Relaxed structures from a DFT study of a free-standing 1.82 nm thick (110) film of NiAl (Pm-3m); 9 atomic layers, with 8.6 H atoms/nm² adsorbed in an ordered layer on the top face

They can include metastable forms, forms that only their symmetry keeps from distorting, and reference structures, such as a clean host or a free molecule. Many lattices were held, and may come from another functional.

A film (9 Al, 1 H and 9 Ni atoms), relaxed in PBEsol:
19
Lattice="2.8616 0 0 0 4.0469 0 0 0 31.2" pbc="T T F"
Al 1.426 2.007 7.449
Ni 2.857 4.031 7.636
Ni 2.856 2.002 9.573
Al 1.426 4.025 9.551
Al 1.426 1.992 11.587
Ni 2.856 4.016 11.564
Ni 2.856 1.974 13.608
Al 1.426 3.996 13.603
Al 1.426 1.943 15.628
Ni 2.857 3.965 15.636
Ni 2.856 1.914 17.653
Al 1.426 3.938 17.651
Ni 2.856 3.919 19.649
Al 1.426 1.889 19.699
Al 1.425 3.872 21.675
Ni 2.856 1.845 21.762
Al 1.426 1.835 23.748
Ni 2.856 3.865 23.717
H 1.426 3.72 24.632

A film (9 Al, 1 H and 9 Ni atoms), relaxed in PBEsol:
19
Lattice="2.8616 0 0 0 4.0469 0 0 0 31.2" pbc="T T F"
Al 1.449 2.02 7.428
Ni 0.018 4.043 7.609
Al 1.449 4.042 9.524
Ni 0.019 2.019 9.55
Ni 0.019 4.042 11.539
Al 1.449 2.016 11.56
Ni 0.019 2 13.581
Al 1.45 4.022 13.577
Al 1.451 1.967 15.603
Ni 0.02 3.988 15.606
Ni 0.02 1.954 17.626
Al 1.451 3.978 17.628
Al 1.452 1.945 19.656
Ni 0.021 3.976 19.65
Ni 0.021 1.891 21.692
Al 1.452 3.928 21.666
Ni 0.022 3.984 23.618
Al 1.452 1.969 23.758
H 0.022 2.967 24.811

A film (9 Al, 1 H and 9 Ni atoms), relaxed in r2SCAN:
19
Lattice="2.8616 0 0 0 4.0469 0 0 0 31.2" pbc="T T F"
Al 1.436 2.031 7.403
Ni 0.006 0.007 7.571
Al 1.436 0.006 9.485
Ni 0.006 2.03 9.517
Ni 0.006 0.003 11.501
Al 1.436 2.027 11.524
Al 1.436 0.003 13.543
Ni 0.006 2.026 13.543
Ni 0.006 0.007 15.578
Al 1.436 2.03 15.562
Al 1.436 0.007 17.589
Ni 0.006 2.03 17.585
Ni 0.006 0.005 19.588
Al 1.436 2.033 19.63
Al 1.436 0.032 21.611
Ni 0.006 2.057 21.694
Ni 0.006 0.029 23.654
Al 1.436 2.059 23.673
H 1.436 0.218 24.565

A film (9 Al, 1 H and 9 Ni atoms), relaxed in PBEsol:
19
Lattice="2.8616 0 0 0 4.0469 0 0 0 31.2" pbc="T T F"
Al 1.426 2.025 7.439
Ni 2.857 0.002 7.621
Al 1.426 0 9.536
Ni 2.857 2.024 9.561
Al 1.426 2.019 11.572
Ni 2.857 4.041 11.55
Ni 2.857 2.018 13.593
Al 1.426 4.041 13.587
Al 1.426 2.009 15.613
Ni 2.857 4.036 15.616
Ni 2.857 1.974 17.633
Al 1.426 3.997 17.638
Al 1.426 1.935 19.666
Ni 2.857 3.95 19.658
Ni 2.857 1.956 21.702
Al 1.426 3.969 21.673
Ni 2.857 3.9 23.626
Al 1.426 1.87 23.768
H 2.857 0.866 24.822

A film (9 Al, 1 H and 9 Ni atoms), relaxed in r2SCAN:
19
Lattice="2.8616 0 0 0 4.0469 0 0 0 31.2" pbc="T T F"
Al 1.426 2.021 7.45
Ni 2.857 4.045 7.624
Al 1.426 4.039 9.536
Ni 2.857 2.017 9.564
Al 1.426 2.004 11.571
Ni 2.857 4.027 11.553
Ni 2.857 1.991 13.592
Al 1.426 4.015 13.59
Al 1.426 1.983 15.613
Ni 2.857 4.01 15.62
Ni 2.857 1.965 17.632
Al 1.426 3.989 17.639
Al 1.426 1.952 19.663
Ni 2.857 3.969 19.659
Ni 2.857 1.981 21.702
Al 1.426 3.993 21.673
Ni 2.857 3.925 23.629
Al 1.426 1.894 23.76
H 2.857 0.905 24.806
